Relaxed surfaces of ScMgCo4B4 (P21/m)

Miller indices refer to the conventional cell with roughly a = 4.8 Å, b = 4.9 Å, c = 9.7 Å, beta = 120.5°. A slab's termination, or an adsorbate's site, needn't be the most stable one. Unless it was free, the lattice is the bulk crystal's, which may come from another functional.

A (100) slab (24 B, 24 Co, 6 Mg and 6 Sc atoms), relaxed in r2SCAN:
60
Lattice="4.8807 0 0 0 9.7622 0 0 0 27.3324" pbc="T T F"
Sc 1.22 1.25 7.696
Mg 1.22 6.077 7.71
B 3.661 1.246 8.609
B 1.22 3.652 8.654
B 3.661 6.074 8.674
B 1.22 8.548 8.659
Co 2.46 2.457 9.549
Co 4.861 2.457 9.549
Co 2.456 4.845 9.536
Co 4.865 4.845 9.536
Co 2.464 7.341 9.505
Co 4.857 7.341 9.505
Co 2.472 9.754 9.512
Co 4.849 9.754 9.512
B 1.22 1.202 10.598
B 1.22 6.111 10.57
B 3.661 8.515 10.626
B 3.661 3.68 10.658
Mg 3.661 1.201 11.59
Mg 1.22 3.664 11.595
Sc 3.661 6.105 11.567
Sc 1.22 8.53 11.561
B 1.22 1.189 12.571
B 3.661 3.646 12.605
B 1.22 6.124 12.621
B 3.661 8.545 12.613
Co 2.446 0.01 13.679
Co 4.875 0.01 13.679
Co 0.006 2.418 13.653
Co 2.434 2.418 13.653
Co 0.007 4.865 13.653
Co 2.433 4.865 13.653
Co 2.448 7.326 13.679
Co 4.873 7.326 13.679
B 1.22 3.646 14.719
B 3.661 6.067 14.712
B 1.22 8.545 14.727
B 3.661 1.24 14.762
Mg 1.22 1.227 15.742
Mg 3.661 8.526 15.737
Sc 3.661 3.66 15.772
Sc 1.22 6.085 15.766
B 3.661 1.226 16.735
B 1.22 3.676 16.706
B 1.22 8.51 16.674
B 3.661 6.08 16.762
Co 0.031 2.437 17.821
Co 2.409 2.437 17.821
Co 0.023 4.85 17.828
Co 2.417 4.85 17.828
Co 0.016 7.346 17.797
Co 2.425 7.346 17.797
Co 0.02 9.733 17.784
Co 2.42 9.733 17.784
B 1.22 1.182 18.724
B 3.661 3.643 18.673
B 1.22 6.117 18.658
B 3.661 8.539 18.679
Sc 3.661 1.178 19.636
Mg 3.661 6.113 19.623

A (100) slab (24 B, 24 Co, 6 Mg and 6 Sc atoms), relaxed in r2SCAN with the first 20 atoms held:
60
Lattice="4.8807 0 0 0 9.7622 0 0 0 26.3425" pbc="T T F"
Mg 3.661 1.214 11.593
Mg 1.22 3.659 11.598
Sc 3.661 6.1 11.598
Sc 1.22 8.536 11.592
B 1.22 1.19 12.582
B 3.661 3.653 12.596
B 1.22 6.123 12.626
B 3.661 8.539 12.612
Co 2.447 0.009 13.68
Co 4.874 0.009 13.68
Co 0.006 2.42 13.653
Co 2.434 2.42 13.653
Co 0.009 4.862 13.653
Co 2.431 4.862 13.653
Co 2.45 7.328 13.679
Co 4.871 7.328 13.679
B 1.22 3.652 14.72
B 3.661 6.068 14.707
B 1.22 8.537 14.736
B 3.661 1.239 14.75
Mg 3.661 3.644 7.516
Mg 1.22 6.035 7.526
Sc 1.22 1.235 7.55
Sc 3.661 8.525 7.56
B 3.661 1.247 8.478
B 1.22 8.571 8.458
B 1.22 3.642 8.581
B 3.661 6.08 8.572
Co 2.45 0.011 9.496
Co 4.871 0.011 9.496
Co 0.005 4.865 9.541
Co 2.436 4.865 9.541
Co 0.015 7.311 9.489
Co 2.426 7.311 9.489
Co 2.448 2.445 9.551
Co 4.873 2.445 9.551
B 3.661 8.51 10.543
B 1.22 1.214 10.586
B 3.661 3.68 10.633
B 1.22 6.098 10.603
Mg 1.22 1.239 15.72
Sc 3.661 3.663 15.737
Sc 1.22 6.087 15.731
Mg 3.661 8.53 15.714
B 3.661 1.232 16.741
B 1.22 8.526 16.743
B 1.22 3.662 16.839
B 3.661 6.071 16.839
Co 0.004 2.419 17.823
Co 2.436 2.419 17.823
Co 2.443 7.33 17.816
Co 4.878 7.33 17.816
Co 0.001 9.756 17.764
Co 2.439 9.756 17.764
Co 2.443 4.869 17.871
Co 4.878 4.869 17.871
B 3.661 8.574 18.543
B 1.22 1.176 18.556
B 3.661 3.615 18.583
B 1.22 6.124 18.559

A (10-1) slab (24 B, 24 Co, 6 Mg and 6 Sc atoms), relaxed in r2SCAN:
60
Lattice="4.8807 0 0 0 8.4086 0 0 0 28.7828" pbc="T T F"
B 3.661 6.041 7.739
Co 0.039 7.485 7.825
Co 2.401 7.485 7.825
Mg 3.661 3.132 7.894
B 3.661 0.55 8.249
B 1.22 3.713 8.809
Co 0.033 5.251 8.933
Co 2.407 5.251 8.933
Sc 1.22 1.07 8.965
B 1.22 6.917 9.31
B 3.661 1.545 9.853
Sc 3.661 7.319 10.134
Co 0 3.159 10.215
Co 2.44 3.159 10.215
B 3.661 4.756 10.478
B 1.22 7.873 11.055
Co 2.449 1.037 11.397
Co 4.872 1.037 11.397
Mg 1.22 5.235 11.372
B 1.22 2.609 11.761
B 3.661 5.717 12.258
Mg 3.661 3.092 12.593
Co 0.006 7.288 12.576
Co 2.435 7.288 12.576
B 3.661 0.453 12.919
B 1.22 3.555 13.465
Sc 1.22 0.969 13.786
Co 0.007 5.16 13.776
Co 2.434 5.16 13.776
B 1.22 6.763 14.101
B 3.661 1.471 14.682
Co 2.447 3.075 15.007
Co 4.874 3.075 15.007
Sc 3.661 7.265 14.997
B 3.661 4.679 15.318
B 1.22 7.781 15.864
Co 2.446 0.946 16.206
Co 4.875 0.946 16.206
Mg 1.22 5.143 16.19
B 1.22 2.517 16.524
B 3.661 5.625 17.022
Mg 3.661 2.999 17.41
Co 0.009 7.197 17.385
Co 2.432 7.197 17.385
B 3.661 0.361 17.728
B 1.22 3.478 18.305
Sc 1.22 0.916 18.649
Co 0 5.076 18.568
Co 2.44 5.076 18.568
B 1.22 6.689 18.93
B 3.661 1.318 19.473
Sc 3.661 7.164 19.817
Co 2.474 2.983 19.85
Co 4.847 2.983 19.85
B 3.661 4.521 19.974
B 1.22 7.684 20.534
Mg 1.22 5.103 20.889
Co 2.479 0.75 20.958
Co 4.842 0.75 20.958
B 1.22 2.193 21.044

A (101) slab (32 B, 32 Co, 8 Mg and 8 Sc atoms), relaxed in r2SCAN:
80
Lattice="4.8807 0 0 0 12.8904 0 0 0 27.9065" pbc="T T F"
B 3.661 5.118 7.808
Co 0.057 3.788 8.189
Co 2.384 3.788 8.189
Sc 1.22 10.362 8.234
B 1.22 7.665 8.483
Co 0.013 6.22 8.782
Co 2.427 6.22 8.782
B 3.661 2.466 8.882
Mg 3.661 12.778 8.899
B 3.661 10.125 9.106
B 1.22 4.693 9.512
Mg 1.22 1.977 9.586
Co 2.48 8.584 9.572
Co 4.842 8.584 9.572
B 1.22 12.335 9.939
B 3.661 7.038 10.118
Sc 3.661 4.446 10.401
Co 2.451 10.889 10.453
Co 4.87 10.889 10.453
B 3.661 1.771 10.589
B 1.22 9.36 11.009
Co 0.005 0.284 11.235
Co 2.435 0.284 11.235
Sc 1.22 6.745 11.151
B 1.22 4.143 11.409
B 3.661 11.706 11.904
Co 0.009 2.606 11.977
Co 2.431 2.606 11.977
Mg 3.661 9.042 11.965
B 3.661 6.421 12.204
B 1.22 1.129 12.623
Co 2.449 4.943 12.789
Co 4.872 4.943 12.789
Mg 1.22 11.364 12.786
B 1.22 8.719 12.898
B 3.661 3.413 13.352
Sc 3.661 0.798 13.584
Co 2.444 7.256 13.577
Co 4.877 7.256 13.577
B 3.661 11.056 13.717
B 1.22 5.74 14.19
Sc 1.22 3.107 14.323
Co 0.004 9.54 14.33
Co 2.436 9.54 14.33
B 1.22 0.492 14.554
B 3.661 8.077 15.009
Mg 3.661 5.432 15.121
Co 0.008 11.852 15.118
Co 2.432 11.852 15.118
B 3.661 2.776 15.284
B 1.22 10.375 15.703
Co 2.45 1.3 15.929
Co 4.871 1.3 15.929
Mg 1.22 7.754 15.941
B 1.22 5.089 16.003
B 3.661 12.652 16.497
Co 2.446 3.622 16.672
Co 4.875 3.622 16.672
Sc 3.661 10.051 16.756
B 3.661 7.436 16.898
B 1.22 2.134 17.318
Co 0.011 5.907 17.453
Co 2.43 5.907 17.453
Sc 1.22 12.349 17.506
B 1.22 9.758 17.789
B 3.661 4.461 17.967
Mg 3.661 1.928 18.32
Co 0.039 8.212 18.335
Co 2.401 8.212 18.335
B 3.661 12.103 18.395
B 1.22 6.671 18.8
B 1.22 1.439 19.024
Mg 1.22 4.017 19.007
Co 2.453 10.576 19.125
Co 4.868 10.576 19.125
B 3.661 9.131 19.423
Co 2.497 0.118 19.718
Co 4.824 0.118 19.718
Sc 3.661 6.434 19.673
B 1.22 11.678 20.098

A (21-2) slab (40 B, 40 Co, 10 Mg and 10 Sc atoms), relaxed in r2SCAN:
100
Lattice="8.4086 0 0 -0.0871 10.8816 0 0 0 24.6238" pbc="T T F"
Co 3.195 2.485 7.541
Co 1.088 5.213 7.535
Co 7.342 7.935 7.53
Co 5.204 10.658 7.544
B 1.697 1.295 7.866
B 8.003 4.04 7.884
B 5.826 6.774 7.913
B 3.686 9.475 7.9
Sc 7.274 1.336 8.02
Mg 5.185 4.086 7.984
Mg 3.1 6.784 7.999
Sc 0.961 9.468 8.018
B 4.76 1.557 8.342
B 2.67 4.245 8.332
B 0.519 6.957 8.313
B 6.79 9.7 8.319
Co 3.151 0.269 8.548
Co 1.033 2.971 8.518
Co 7.291 5.704 8.502
Co 5.164 8.443 8.53
Co 1.009 0.787 9.609
Co 7.268 3.507 9.599
Co 5.144 6.216 9.628
Co 3.047 8.941 9.644
B 7.768 10.42 9.845
B 5.695 2.268 9.863
B 3.552 4.997 9.877
B 1.463 7.704 9.867
Mg 3.081 2.424 10.145
Sc 0.968 5.124 10.088
Sc 7.253 7.845 10.096
Mg 5.118 10.577 10.145
B 0.443 2.556 10.426
B 6.754 5.277 10.434
B 4.664 8.005 10.461
B 2.519 10.735 10.466
Co 7.283 1.31 10.691
Co 5.164 4.05 10.704
Co 3.07 6.781 10.729
Co 0.942 9.48 10.71
Co 5.162 1.848 11.769
Co 3.067 4.582 11.786
Co 0.941 7.306 11.775
Co 7.197 10.017 11.758
B 3.561 0.619 12.018
B 1.481 3.352 12.033
B 7.79 6.064 12.023
B 5.622 8.773 12.005
Sc 0.973 0.765 12.316
Sc 7.262 3.485 12.308
Mg 5.144 6.203 12.304
Mg 3.004 8.929 12.32
B 6.754 0.898 12.591
B 4.674 3.631 12.606
B 2.525 6.358 12.619
B 0.358 9.068 12.601
Co 7.207 7.826 12.849
Co 5.08 10.55 12.838
Co 3.072 2.402 12.855
Co 0.95 5.115 12.866
Co 3.071 0.2 13.92
Co 0.951 2.94 13.933
Co 7.205 5.652 13.914
Co 5.077 8.351 13.894
B 7.791 1.694 14.197
B 5.629 4.397 14.158
B 3.484 7.126 14.162
B 1.394 9.854 14.19
Mg 5.153 1.826 14.479
Mg 3.029 4.555 14.479
Sc 0.894 7.287 14.528
Sc 7.179 10.007 14.536
B 4.596 10.135 14.747
B 2.539 1.982 14.761
B 0.379 4.712 14.779
B 6.684 7.428 14.757
Co 0.966 0.743 15.025
Co 7.225 3.463 15.015
Co 5.1 6.19 14.98
Co 3.003 8.916 14.995
Co 7.202 1.279 16.106
Co 5.083 3.981 16.076
Co 2.983 6.689 16.094
Co 0.856 9.428 16.122
B 5.564 0.005 16.292
B 3.474 2.693 16.282
B 1.357 5.431 16.305
B 7.629 8.175 16.311
Mg 3.05 0.164 16.64
Sc 0.961 2.915 16.604
Sc 7.186 5.663 16.606
Mg 5.047 8.348 16.625
B 0.231 0.211 16.74
B 4.462 5.657 16.723
B 2.321 8.358 16.71
B 6.537 2.955 16.758
Co 5.04 1.765 17.083
Co 2.943 4.474 17.08
Co 0.805 7.197 17.094
Co 7.059 9.919 17.089
